Relaxed crystal structures

TlAuS2 (P4/mbm), relaxed in HSE06:
{"group": "P4/mbm", "cell": {"a": 7.697, "c": 3.492}, "sites": [["Tl", "2a", 0, 0, 0], ["Au", "2d", 0, 0.5, 0], ["S", "4h", 0.145, 0.645, 0.5]]}

AuInSe2 (I-42m), relaxed in HSE06:
{"group": "I-42m", "cell": {"a": 5.882, "c": 13.76}, "sites": [["Au", "4e", 0, 0, 0.1096], ["In", "4d", 0, 0.5, 0.25], ["Se", "8i", 0.2112, 0.2112, 0.3672]]}

AuInSe2 (Fdd2), relaxed in HSE06:
{"group": "Fdd2", "cell": {"a": 8.49, "b": 8.681, "c": 12.37}, "sites": [["In", "8a", 0, 0, 0], ["Au", "8a", 0, 0, 0.6007], ["Se", "16b", 0.2229, -0.0114, 0.151]]}
